Relaxed structures: Ia-3 Sc2O3(110) on Fd-3m Si(110)

2 cells of Sc2O3(110) on 6 of Si(110), with [001] along [1-1-1]; the film is strained by −4.4% and −4.4% in the plane and +4.2% along its normal. The learned potential PET-MAD placed the film on the substrate, for up to three pairs of terminations. DFT then relaxed up to 6 Å on each side of the interface, with the rest of the substrate held and the rest of the film rigid, and the same atoms of each slab alone.

The strained slab of Ia-3 Sc2O3(110) alone (144 O and 96 Sc atoms), relaxed in r2SCAN+rVV10:
240
Lattice="7.6806 5.431 0 -7.6806 10.862 0 0 0 33.6" pbc="T T F"
O 4.507 4.613 6.609
O -3.174 7.329 6.61
O -1.184 4.878 6.696
O 2.16 6.955 6.716
O -5.521 9.67 6.715
O -1.184 13.024 6.696
Sc -1.431 2.898 6.827
O 6.649 6.377 6.763
O -1.032 9.092 6.763
Sc -1.431 11.044 6.827
Sc -3.245 5.383 7.006
Sc -3.246 13.529 7.006
Sc 0.686 8.129 7.069
Sc -6.994 10.845 7.068
O 2.42 3.063 7.189
Sc 2.672 5.136 7.222
Sc -5.009 7.852 7.221
O 4.399 8.718 7.221
O 2.42 11.209 7.189
O -3.282 11.434 7.221
Sc 5.557 5.239 8.239
Sc -2.124 7.954 8.24
O -0.581 3.039 8.614
O -0.22 7.168 8.556
O 1.593 9.008 8.584
O -0.581 11.185 8.614
O -6.087 11.724 8.584
O -0.22 15.315 8.556
Sc -0.635 5.169 8.675
Sc 3.288 7.898 8.673
Sc -4.393 10.613 8.674
Sc -0.635 13.316 8.675
O -2.587 5.935 8.84
O 3.75 5.943 8.815
O -3.931 8.658 8.815
O -2.587 14.081 8.84
O 1.357 4.915 8.882
O 1.357 13.062 8.882
Sc 1.494 2.854 8.982
Sc 1.494 11.001 8.982
O 4.45 8.694 10.169
O -3.23 11.409 10.169
O 6.09 6.017 10.254
Sc 0.447 8.226 10.266
O -1.591 8.732 10.254
Sc -7.234 10.941 10.266
Sc -1.295 2.646 10.535
O 2.859 3.358 10.452
Sc 2.556 5.371 10.519
Sc -5.124 8.086 10.519
Sc -1.295 10.792 10.535
O 2.859 11.504 10.452
O 2.244 7.371 10.572
O -5.437 10.087 10.572
O -1.007 4.728 10.745
O -1.007 12.875 10.745
O 0.64 2.027 10.85
Sc -3.042 5.229 10.781
O 0.641 10.174 10.85
Sc -3.042 13.376 10.781
Sc 3.627 7.908 12.035
Sc -4.053 10.623 12.035
O 1.353 4.788 12.157
O 3.723 5.83 12.189
O 0.01 7.538 12.181
O -3.958 8.546 12.189
O 1.353 12.934 12.157
O 0.01 15.684 12.181
Sc 1.828 2.821 12.312
Sc 5.736 5.585 12.312
Sc -1.945 8.301 12.312
Sc 1.828 10.968 12.312
O -2.382 6.322 12.437
O 5.668 7.684 12.443
O -2.013 10.4 12.443
O -2.382 14.468 12.437
O 3.525 9.865 12.468
O -4.155 12.58 12.468
Sc -0.458 5.539 12.588
Sc -0.458 13.685 12.588
O 0.689 1.963 13.794
O 0.689 10.11 13.794
Sc 2.471 5.565 13.852
O 2.68 7.659 13.887
Sc -5.21 8.281 13.852
O -5.001 10.374 13.887
O -1.419 4.414 14.059
Sc -3.215 5.366 14.125
Sc 0.626 8.082 14.123
Sc -7.054 10.797 14.123
O -1.419 12.56 14.059
Sc -3.215 13.513 14.125
O 2.672 3.606 14.192
O 2.672 11.752 14.192
Sc -1.215 2.454 14.396
O 6.253 5.791 14.36
O -1.427 8.507 14.36
Sc -1.215 10.601 14.396
O 0.566 6.055 14.454
O 0.566 14.201 14.454
Sc 1.711 2.478 15.657
Sc 1.711 10.625 15.657
O 3.267 5.766 15.805
O -2.27 6.301 15.78
O -4.414 8.482 15.805
O 3.636 9.843 15.811
O -4.044 12.559 15.811
O -2.27 14.447 15.78
Sc -0.573 5.199 15.936
Sc 3.199 7.864 15.936
Sc -4.482 10.579 15.936
Sc -0.573 13.345 15.936
O -0.1 3.23 16.091
O 5.212 7.619 16.061
O 1.244 8.626 16.067
O -2.468 10.334 16.061
O -6.436 11.341 16.067
O -0.1 11.376 16.091
Sc 5.307 5.543 16.213
Sc -2.373 8.259 16.213
O 0.614 5.985 17.417
O 0.614 14.131 17.417
O 2.266 3.29 17.511
Sc -3.374 5.505 17.475
O 2.266 11.437 17.511
Sc -3.374 13.652 17.475
Sc -1.291 2.652 17.749
Sc 2.549 5.366 17.748
O 6.687 6.073 17.683
Sc -5.132 8.082 17.748
O -0.993 8.789 17.683
Sc -1.291 10.799 17.749
O -1.593 4.661 17.816
O -1.593 12.808 17.816
O 2.829 7.444 17.985
Sc 0.788 7.942 18.021
O -4.851 10.159 17.985
Sc -6.893 10.658 18.021
O 4.481 4.749 18.08
O -3.2 7.464 18.08
Sc -0.213 5.192 19.283
Sc -0.213 13.339 19.283
O -0.117 3.115 19.437
O 5.193 7.503 19.405
O -2.487 10.219 19.405
O 3.85 10.253 19.429
O -0.117 11.261 19.437
O -3.83 12.969 19.429
Sc 1.896 2.87 19.56
Sc 5.669 5.537 19.56
Sc -2.012 8.253 19.56
Sc 1.896 11.016 19.56
O 1.827 4.969 19.691
O -0.315 7.149 19.716
O 1.459 9.037 19.685
O -6.222 11.753 19.685
O 1.827 13.115 19.691
O -0.315 15.296 19.716
Sc 3.382 8.254 19.837
Sc -4.299 10.97 19.837
O 4.529 4.679 21.042
O -3.151 7.394 21.042
Sc -1.369 2.85 21.1
O -1.161 4.943 21.135
Sc -1.369 10.996 21.1
O -1.161 13.09 21.135
O 2.422 7.129 21.307
O -5.259 9.845 21.307
Sc -3.214 5.366 21.372
O 6.513 6.322 21.44
Sc 0.626 8.082 21.373
O -1.168 9.037 21.44
Sc -7.055 10.797 21.373
Sc -3.214 13.513 21.372
O 2.413 3.076 21.608
Sc 2.625 5.17 21.645
Sc -5.055 7.885 21.645
O 2.413 11.222 21.608
O 4.406 8.77 21.702
O -3.275 11.486 21.702
Sc 5.537 5.179 22.882
Sc -2.143 7.895 22.882
O -0.547 3.049 23.022
O -0.2 7.117 23.029
O 1.58 9.019 23.003
O -0.547 11.196 23.022
O -6.101 11.735 23.003
O -0.2 15.263 23.029
Sc -0.639 5.148 23.143
Sc -0.639 13.294 23.143
Sc 3.272 7.894 23.166
Sc -4.409 10.61 23.166
O 1.373 4.903 23.31
O -2.608 5.905 23.33
O 3.735 5.926 23.335
O -3.946 8.641 23.335
O 1.373 13.05 23.31
O -2.608 14.052 23.33
Sc 1.476 2.839 23.416
Sc 1.476 10.986 23.416
O 6.124 6.022 24.687
Sc 0.487 8.209 24.667
O -1.556 8.738 24.687
O 4.481 8.715 24.655
Sc -7.194 10.925 24.667
O -3.199 11.43 24.655
O 2.853 3.352 24.946
O 2.853 11.498 24.946
Sc -1.269 2.663 24.979
O 2.264 7.386 25.01
O -5.417 10.102 25.01
Sc -1.269 10.809 24.979
Sc 2.552 5.389 25.078
Sc -5.129 8.104 25.078
O -0.956 4.754 25.176
O -0.956 12.901 25.176
O 0.651 2.023 25.279
O 0.65 10.169 25.279
Sc -3.034 5.241 25.358
Sc -3.034 13.387 25.358
Sc 3.746 7.902 26.416
Sc -3.935 10.618 26.416
O 3.789 5.882 26.549
O -3.892 8.597 26.549
Sc 1.851 2.787 26.621
Sc 5.737 5.6 26.64
O 0.03 7.569 26.593
Sc -1.944 8.316 26.64
Sc 1.851 10.933 26.621
O 0.03 15.716 26.593
O 1.335 4.67 26.813
Sc -0.37 5.691 26.846
O 1.335 12.817 26.813
Sc -0.37 13.838 26.846
O -2.276 6.29 26.906
O 5.753 7.661 26.856
O -1.927 10.377 26.856
O -2.276 14.436 26.906
O 3.348 9.752 26.978
O -4.333 12.468 26.978

The interface (12 H, 144 O, 96 Sc and 144 Si atoms), relaxed in r2SCAN+rVV10:
396
Lattice="7.6806 5.431 0 -7.6806 10.862 0 0 0 60.48" pbc="T T F"
H 0.008 2.223 7.79
H -1.909 4.58 7.79
H 1.932 4.58 7.79
H 5.772 4.58 7.79
H -3.832 7.654 7.79
H 0.008 7.654 7.79
H 3.848 7.654 7.79
H -5.749 10.012 7.79
H -1.909 10.011 7.79
H 1.932 10.011 7.79
H -3.832 13.085 7.79
H 0.008 13.085 7.79
Si 0.008 1.355 9.006
Si -1.913 5.451 9.005
Si 1.927 5.451 9.005
Si 5.768 5.451 9.005
Si -3.832 6.786 9.006
Si 0.008 6.786 9.006
Si 3.849 6.786 9.006
Si -5.753 10.882 9.005
Si -1.913 10.882 9.005
Si 1.928 10.882 9.005
Si -3.832 12.217 9.006
Si 0.008 12.217 9.006
Si 0.006 2.723 10.906
Si 3.846 2.723 10.906
Si -1.913 4.077 10.904
Si 1.927 4.077 10.904
Si 5.767 4.077 10.904
Si -3.834 8.154 10.906
Si 0.006 8.154 10.906
Si 3.846 8.154 10.906
Si -5.754 9.508 10.904
Si -1.914 9.508 10.904
Si 1.927 9.508 10.904
Si 0.006 13.585 10.906
Si 0.004 1.359 12.818
Si -1.918 5.435 12.82
Si 1.922 5.435 12.82
Si 5.763 5.435 12.82
Si -3.836 6.79 12.818
Si 0.004 6.79 12.818
Si 3.844 6.79 12.818
Si -5.758 10.866 12.82
Si -1.918 10.866 12.82
Si 1.922 10.866 12.82
Si -3.836 12.221 12.818
Si 0.004 12.221 12.818
Si 0 2.716 14.733
Si 3.84 2.716 14.733
Si -1.92 4.073 14.733
Si 1.92 4.073 14.733
Si 5.76 4.073 14.733
Si -3.84 8.147 14.733
Si 0 8.146 14.733
Si 3.84 8.146 14.733
Si -5.76 9.504 14.733
Si -1.92 9.504 14.733
Si 1.92 9.504 14.733
Si 0 13.578 14.733
Si 0 1.358 16.653
Si -1.92 5.431 16.653
Si 1.92 5.431 16.653
Si 5.76 5.431 16.653
Si -3.84 6.789 16.653
Si 0 6.789 16.653
Si 3.84 6.789 16.653
Si -5.76 10.862 16.653
Si -1.92 10.862 16.653
Si 1.92 10.862 16.653
Si -3.84 12.22 16.653
Si 0 12.22 16.653
Si 0 2.716 18.573
Si 3.84 2.715 18.573
Si -1.92 4.073 18.573
Si 1.92 4.073 18.573
Si 5.76 4.073 18.573
Si -3.84 8.147 18.573
Si 0 8.146 18.573
Si 3.84 8.146 18.573
Si -5.76 9.504 18.573
Si -1.92 9.504 18.573
Si 1.92 9.504 18.573
Si 0 13.578 18.573
Si 0 1.358 20.493
Si -1.92 5.431 20.493
Si 1.92 5.431 20.493
Si 5.76 5.431 20.493
Si -3.84 6.789 20.493
Si 0 6.789 20.493
Si 3.84 6.789 20.493
Si -5.76 10.862 20.493
Si -1.92 10.862 20.493
Si 1.92 10.862 20.493
Si -3.84 12.22 20.493
Si 0 12.22 20.493
Si 0 2.716 22.414
Si 3.84 2.715 22.414
Si -1.92 4.073 22.414
Si 1.92 4.073 22.414
Si 5.76 4.073 22.414
Si -3.84 8.147 22.414
Si 0 8.146 22.414
Si 3.84 8.146 22.414
Si -5.76 9.504 22.414
Si -1.92 9.504 22.414
Si 1.92 9.504 22.414
Si 0 13.578 22.414
Si 0 1.358 24.334
Si -1.92 5.431 24.334
Si 1.92 5.431 24.334
Si 5.76 5.431 24.334
Si -3.84 6.789 24.334
Si 0 6.789 24.334
Si 3.84 6.789 24.334
Si -5.76 10.862 24.334
Si -1.92 10.862 24.334
Si 1.92 10.862 24.334
Si -3.84 12.22 24.334
Si 0 12.22 24.334
Si 3.805 2.727 26.244
Si 5.722 4.068 26.227
Si -0.021 8.143 26.239
Si 1.903 9.488 26.221
Si -0.015 13.619 26.215
Si 0.005 2.7 26.274
Si -1.921 4.058 26.282
Si 1.907 4.102 26.273
Si -3.81 8.149 26.269
Si 3.831 8.14 26.289
Si -5.741 9.498 26.292
Si -1.915 9.529 26.255
Si 1.897 10.941 28.041
Si -0.005 1.141 28.122
Si -0.035 12.265 28.089
Si -1.899 5.432 28.207
Si 5.651 5.4 28.192
Si 1.846 5.494 28.174
Si -3.832 6.766 28.186
Si -0.033 6.881 28.212
Si -1.944 10.886 28.169
Si -3.821 12.261 28.158
Si 3.783 6.827 28.27
Si -5.667 10.809 28.283
Si 0.057 2.926 29.517
Si -1.988 14.445 29.621
Si 1.969 4.078 30.047
Si 1.823 9.784 29.992
Si -1.937 3.983 30.144
Si -3.71 8.111 30.106
Si -0.022 8.306 30.062
Si 3.631 8.325 30.127
Si 0.1 13.53 30.082
Si -1.919 9.692 30.163
Si -5.605 9.458 30.269
Si -3.966 13.374 30.262
O -1.591 4.692 31.634
O -3.545 7.43 31.665
O 3.367 7.728 31.688
O -5.205 10.137 31.806
Sc -1.396 6.816 31.891
Sc 0.378 4.22 32.298
O 3.837 4.528 32.54
Sc -5.542 12.055 32.53
Sc 0.058 12.2 32.451
O 0.487 2.23 32.571
O 0.371 6.215 32.6
Sc 1.981 9.215 32.612
Sc -1.903 14.554 32.604
Sc -3.114 9.388 32.733
O 0.089 14.277 32.716
O 6.211 5.67 32.752
Sc 4.408 6.425 32.846
O -1.819 12.498 32.828
O 0.391 10.291 32.892
O -1.56 8.277 33.115
O 3.231 10.091 33.911
O -4.466 12.82 34.014
Sc -6.277 9.157 34.073
O 1.327 12.483 34.145
Sc -0.522 1.242 34.183
O 1.191 4.318 34.216
O 5.418 7.737 34.19
Sc 1.338 6.399 34.291
Sc -4.312 6.676 34.305
O -6.351 11.163 34.275
Sc 3.274 3.982 34.376
O 1.331 8.382 34.425
O -4.266 8.733 34.408
Sc -0.551 9.371 34.41
O -2.32 10.38 34.355
O 3.326 6.097 34.636
O -2.379 6.16 34.638
Sc -2.602 4.167 34.711
Sc -2.56 12.337 34.684
O -2.412 14.42 34.68
Sc 2.198 9.582 35.886
Sc -5.491 12.257 35.868
O 0.276 2.142 36.016
O 6.188 5.752 35.974
O 0.679 14.441 36.016
O 0.59 6.23 36.104
O -1.514 8.444 36.063
Sc -3.205 9.545 36.125
O 0.311 10.344 36.084
Sc 0.744 12.325 36.142
Sc 0.69 4.089 36.225
Sc 4.519 6.832 36.163
O 2.738 11.579 36.238
O 2.659 3.372 36.332
O -1.306 4.373 36.326
O 4.008 8.815 36.291
O -3.687 11.508 36.334
O -1.261 12.57 36.31
Sc -1.44 6.482 36.442
Sc -1.388 14.653 36.444
O 3.301 6.045 37.639
O -4.38 8.761 37.639
Sc -0.39 1.094 37.697
O 1.653 8.739 37.732
Sc -0.39 9.24 37.697
O -6.027 11.455 37.732
O -2.772 5.957 37.904
O -2.772 14.104 37.904
Sc -2.473 3.946 37.97
Sc 1.368 6.662 37.968
O 5.511 7.368 38.037
Sc -6.313 9.378 37.968
O -2.17 10.083 38.037
Sc -2.473 12.093 37.97
Sc 3.129 4.087 38.241
O 1.084 4.584 38.205
Sc -4.552 6.802 38.241
O 1.084 12.731 38.205
O -0.563 7.281 38.299
O -0.563 15.427 38.299
Sc 4.127 6.837 39.502
Sc -3.554 9.553 39.502
O -1.277 4.525 39.625
O -1.277 12.671 39.625
O 0.065 1.777 39.65
O 4.032 8.913 39.656
O 0.065 9.924 39.65
O -3.649 11.628 39.656
Sc -1.75 6.492 39.781
Sc 2.019 9.16 39.781
Sc -5.661 11.876 39.781
Sc -1.75 14.639 39.781
O 2.46 2.994 39.906
O 4.232 4.88 39.936
O 2.086 7.064 39.912
O -3.449 7.595 39.936
O -5.594 9.779 39.912
O 2.46 11.14 39.906
Sc 0.535 3.775 40.058
Sc 0.535 11.922 40.058
Sc -2.395 3.75 41.32
O -0.614 7.349 41.262
Sc -2.395 11.896 41.32
O -0.614 15.496 41.262
O 5.077 7.09 41.356
O -2.604 9.805 41.356
O 1.494 4.9 41.528
O 1.494 13.046 41.528
Sc -0.552 1.233 41.593
Sc 3.29 3.949 41.594
Sc -4.39 6.664 41.594
Sc -0.552 9.38 41.593
O -2.597 5.71 41.661
O -2.597 13.856 41.661
O 1.5 8.952 41.83
O -6.18 11.668 41.83
O -0.49 3.261 41.925
Sc 1.29 6.861 41.866
Sc -6.391 9.576 41.866
O -0.49 11.407 41.925
Sc -1.636 6.834 43.128
Sc -1.636 14.981 43.128
O 2.345 3.014 43.25
O 2.345 11.161 43.25
O 4.118 4.901 43.282
O -3.563 7.617 43.282
O 4.49 8.978 43.274
O -3.191 11.694 43.274
Sc 0.649 4.118 43.405
Sc 4.558 6.881 43.405
Sc -3.123 9.596 43.405
Sc 0.649 12.264 43.405
O 6.514 6.117 43.536
O 2.546 7.128 43.53
O -1.167 8.832 43.536
O -5.135 9.844 43.53
O 0.175 6.086 43.561
O 0.175 14.232 43.561
Sc 2.449 9.203 43.681
Sc -5.232 11.918 43.681
O -0.54 3.33 44.887
Sc 3.45 3.809 44.945
Sc -4.231 6.525 44.945
O -0.54 11.476 44.887
O -2.187 6.024 44.98
O -2.187 14.17 44.98
Sc -2.473 3.947 45.216
Sc 1.367 6.662 45.218
O 1.068 8.673 45.152
Sc -6.313 9.377 45.218
O -6.613 11.388 45.152
Sc -2.473 12.093 45.216
O 1.67 4.652 45.285
O 1.67 12.799 45.285
Sc -0.712 1.371 45.49
O 4.924 7.3 45.453
Sc -0.712 9.518 45.49
O -2.757 10.015 45.453
O 3.277 9.996 45.547
O -4.404 12.712 45.547
Sc 0.287 4.122 46.75
Sc 0.287 12.268 46.75
O 3.905 4.493 46.898
O 0.191 6.197 46.904
O -3.776 7.208 46.898
O 2.563 7.24 46.874
O -5.117 9.956 46.874
O 0.191 14.344 46.904
Sc -1.821 6.445 47.03
Sc 2.09 9.208 47.029
Sc -5.59 11.923 47.029
Sc -1.821 14.591 47.03
O 0.391 2.164 47.184
O -1.754 4.348 47.16
O 6.3 5.709 47.154
O -1.381 8.425 47.154
O 0.391 10.311 47.184
O -1.754 12.495 47.16
Sc 4.375 6.491 47.306
Sc -3.306 9.206 47.306
O 3.234 10.06 48.489
O -4.446 12.775 48.489
O 1.233 4.373 48.595
Sc 1.439 6.456 48.555
Sc -6.242 9.171 48.555
O 1.233 12.52 48.595
Sc -0.559 1.228 48.814
Sc 3.296 3.947 48.803
Sc -4.384 6.663 48.803
O 5.336 7.613 48.767
Sc -0.559 9.375 48.814
O -2.344 10.329 48.767
O 1.238 8.417 48.884
O -6.442 11.132 48.884
Sc -2.547 4.162 49.067
O -2.344 6.25 49.084
Sc -2.547 12.308 49.067
O -2.344 14.397 49.084
O 3.356 5.977 49.173
O -4.325 8.692 49.173
Sc 2.166 9.527 50.353
Sc -5.515 12.243 50.353
O 0.27 2.203 50.454
O 6.182 5.719 50.517
O 0.621 6.263 50.495
O -1.499 8.434 50.517
O 0.27 10.35 50.454
O 0.621 14.41 50.495
O 2.691 3.397 50.724
Sc 0.694 4.166 50.658
Sc 4.497 6.804 50.671
O 4.008 8.772 50.747
Sc -3.184 9.519 50.671
O -3.673 11.487 50.747
O 2.691 11.543 50.724
Sc 0.694 12.312 50.658
O -1.329 4.443 50.78
O -1.329 12.589 50.78
Sc -1.437 6.5 51.099
Sc -1.437 14.646 51.099
Sc -0.378 1.043 52.11
O 3.35 6.046 52.131
O -4.331 8.762 52.131
Sc -0.378 9.189 52.11
O 1.659 8.741 52.157
O -6.021 11.457 52.157
Sc -2.547 3.907 52.264
Sc 1.363 6.702 52.319
Sc -6.318 9.418 52.319
Sc -2.547 12.053 52.264
Sc 3.106 4.163 52.506
Sc -4.575 6.879 52.506
O 1.156 4.584 52.635
O -2.867 5.848 52.583
O 5.743 7.551 52.605
O -1.938 10.266 52.605
O 1.156 12.73 52.635
O -2.867 13.994 52.583
O -0.496 7.293 52.72
O -0.496 15.439 52.72

The strained slab of Ia-3 Sc2O3(110) alone (144 O and 96 Sc atoms), relaxed in r2SCAN+rVV10:
240
Lattice="7.6806 5.431 0 -7.6806 10.862 0 0 0 33.6" pbc="T T F"
O 2.665 7.415 6.616
O -5.016 10.131 6.615
Sc 0.058 4.146 6.743
O 3.835 4.452 6.731
O 0.124 6.143 6.693
O -3.847 7.168 6.731
Sc 0.059 12.294 6.743
O 0.125 14.29 6.693
O 0.447 2.198 6.784
O 0.447 10.345 6.785
Sc -1.907 6.495 6.944
Sc -1.906 14.642 6.945
O -1.843 4.39 7.005
Sc 2.043 9.219 6.978
Sc -5.638 11.934 6.977
O -1.842 12.537 7.006
O 6.167 5.708 7.059
O -1.514 8.424 7.057
Sc 4.279 6.431 7.178
Sc -3.403 9.147 7.178
Sc 1.365 6.502 8.244
Sc -6.316 9.217 8.245
O 3.161 10.102 8.315
O -4.519 12.818 8.315
O 1.132 4.383 8.421
O 1.132 12.53 8.421
Sc -0.638 1.293 8.518
Sc -0.638 9.44 8.516
Sc 3.206 3.979 8.613
Sc -4.475 6.695 8.613
O 5.256 7.656 8.588
O 1.179 8.47 8.647
O -2.425 10.371 8.588
O -6.501 11.186 8.647
Sc -2.619 4.173 8.929
O 3.272 6.001 8.938
O -2.433 6.277 8.908
O -4.409 8.716 8.938
Sc -2.618 12.319 8.929
O -2.433 14.424 8.908
Sc 2.12 9.599 10.177
Sc -5.56 12.314 10.177
O 0.211 2.237 10.292
O 6.144 5.778 10.258
O 0.596 6.325 10.268
O -1.537 8.493 10.258
O 0.211 10.383 10.291
O 0.596 14.471 10.268
Sc 0.652 4.213 10.45
Sc 4.441 6.871 10.43
Sc -3.239 9.586 10.43
Sc 0.652 12.359 10.45
O 2.605 3.428 10.575
O -1.351 4.452 10.566
O 3.939 8.842 10.596
O -3.742 11.558 10.596
O 2.605 11.574 10.575
O -1.351 12.598 10.566
Sc -1.437 6.545 10.71
Sc -1.438 14.691 10.71
O 3.236 6.095 11.897
O -4.444 8.81 11.897
Sc -0.455 1.143 11.956
O 1.589 8.788 11.991
Sc -0.455 9.289 11.956
O -6.092 11.504 11.991
Sc -2.537 3.995 12.228
O -2.837 6.006 12.162
Sc 1.303 6.711 12.227
Sc -6.378 9.427 12.227
Sc -2.537 12.142 12.228
O -2.837 14.153 12.162
O 5.446 7.417 12.295
O -2.235 10.132 12.295
Sc 3.064 4.136 12.5
O 1.019 4.633 12.464
Sc -4.616 6.851 12.5
O 1.019 12.78 12.464
O -0.628 7.33 12.558
O -0.628 15.476 12.558
Sc 4.062 6.887 13.761
Sc -3.618 9.602 13.761
O 0 1.826 13.909
O -1.341 4.574 13.884
O 3.967 8.962 13.915
O 0 9.973 13.909
O -3.713 11.678 13.915
O -1.341 12.721 13.884
Sc -1.815 6.542 14.039
Sc 1.955 9.209 14.04
Sc -5.726 11.925 14.04
Sc -1.815 14.688 14.039
O 2.395 3.043 14.164
O 4.167 4.929 14.194
O 2.022 7.113 14.17
O -3.513 7.644 14.194
O -5.659 9.828 14.17
O 2.395 11.19 14.164
Sc 0.47 3.824 14.316
Sc 0.47 11.971 14.316
O -0.678 7.399 15.521
O -0.678 15.545 15.521
Sc -2.46 3.799 15.579
O 5.013 7.139 15.614
O -2.668 9.854 15.614
Sc -2.46 11.946 15.579
O 1.43 4.949 15.786
O 1.43 13.095 15.786
Sc -0.616 1.282 15.852
Sc 3.226 3.998 15.852
O -2.662 5.759 15.919
Sc -4.455 6.713 15.852
Sc -0.616 9.429 15.852
O -2.662 13.905 15.919
Sc 1.225 6.91 16.125
O 1.436 9.001 16.088
Sc -6.455 9.626 16.125
O -6.245 11.717 16.088
O -0.555 3.31 16.183
O -0.555 11.456 16.183
Sc -1.701 6.883 17.386
Sc -1.701 15.03 17.386
O 2.28 3.063 17.508
O 4.053 4.95 17.54
O -3.627 7.666 17.54
O 4.425 9.027 17.533
O 2.28 11.21 17.508
O -3.255 11.743 17.533
Sc 0.585 4.167 17.663
Sc 4.493 6.93 17.664
Sc -3.188 9.645 17.664
Sc 0.585 12.314 17.663
O 0.11 6.135 17.82
O 6.449 6.166 17.794
O 2.481 7.178 17.788
O -1.232 8.881 17.794
O -5.199 9.893 17.788
O 0.11 14.281 17.82
Sc 2.384 9.252 17.94
Sc -5.297 11.967 17.94
O -0.604 3.379 19.145
O -0.604 11.526 19.145
Sc 3.386 3.858 19.204
O -2.252 6.073 19.239
Sc -4.295 6.574 19.204
O -2.252 14.219 19.239
O 1.003 8.722 19.41
O -6.677 11.437 19.41
Sc -2.537 3.996 19.475
O 1.606 4.701 19.543
Sc 1.303 6.711 19.476
Sc -6.378 9.427 19.476
Sc -2.537 12.142 19.475
O 1.606 12.848 19.543
Sc -0.776 1.42 19.748
O 4.859 7.349 19.712
Sc -0.776 9.567 19.748
O -2.821 10.065 19.712
O 3.212 10.046 19.806
O -4.468 12.761 19.806
Sc 0.222 4.171 21.009
Sc 0.222 12.318 21.009
O 2.499 7.29 21.132
O -5.182 10.005 21.132
O 3.84 4.542 21.157
O 0.127 6.247 21.163
O -3.84 7.257 21.157
O 0.127 14.393 21.163
Sc -1.885 6.494 21.288
Sc 2.026 9.257 21.287
Sc -5.655 11.973 21.287
Sc -1.885 14.64 21.288
O 0.327 2.213 21.442
O -1.819 4.397 21.418
O 6.236 5.758 21.413
O -1.445 8.474 21.413
O 0.327 10.36 21.442
O -1.819 12.544 21.418
Sc 4.31 6.54 21.565
Sc -3.37 9.255 21.565
O 3.17 10.109 22.747
O -4.511 12.825 22.747
Sc 1.374 6.505 22.813
Sc -6.306 9.221 22.813
O 1.169 4.422 22.854
O 1.169 12.569 22.854
O 5.272 7.663 23.025
O -2.409 10.378 23.025
Sc -0.624 1.277 23.072
Sc 3.232 3.997 23.062
Sc -4.449 6.712 23.062
O 1.174 8.466 23.143
Sc -0.624 9.424 23.072
O -6.507 11.181 23.143
Sc -2.612 4.211 23.326
O -2.409 6.299 23.343
Sc -2.612 12.357 23.326
O -2.409 14.446 23.343
O 3.291 6.026 23.431
O -4.39 8.741 23.431
Sc 2.101 9.576 24.611
Sc -5.579 12.292 24.611
O 0.206 2.252 24.712
O 0.206 10.399 24.712
O 6.117 5.768 24.775
O 0.557 6.313 24.754
O -1.563 8.484 24.775
O 0.557 14.459 24.754
Sc 0.63 4.215 24.917
Sc 4.433 6.853 24.929
Sc -3.248 9.569 24.929
Sc 0.63 12.362 24.917
O 2.627 3.446 24.982
O -1.393 4.492 25.039
O 3.943 8.821 25.006
O -3.737 11.536 25.006
O 2.627 11.592 24.982
O -1.393 12.638 25.039
Sc -1.501 6.549 25.357
Sc -1.501 14.696 25.357
Sc -0.443 1.092 26.369
O 3.285 6.096 26.39
O -4.395 8.811 26.39
O 1.595 8.79 26.415
Sc -0.443 9.239 26.369
O -6.086 11.506 26.415
Sc -2.612 3.956 26.523
Sc -2.612 12.103 26.523
Sc 1.298 6.752 26.578
Sc -6.382 9.467 26.578
Sc 3.041 4.212 26.765
O -2.931 5.897 26.841
Sc -4.639 6.928 26.765
O -2.931 14.044 26.841
O 1.091 4.633 26.893
O 5.678 7.6 26.863
O -2.002 10.315 26.863
O 1.091 12.78 26.893
O -0.561 7.342 26.978
O -0.561 15.488 26.978
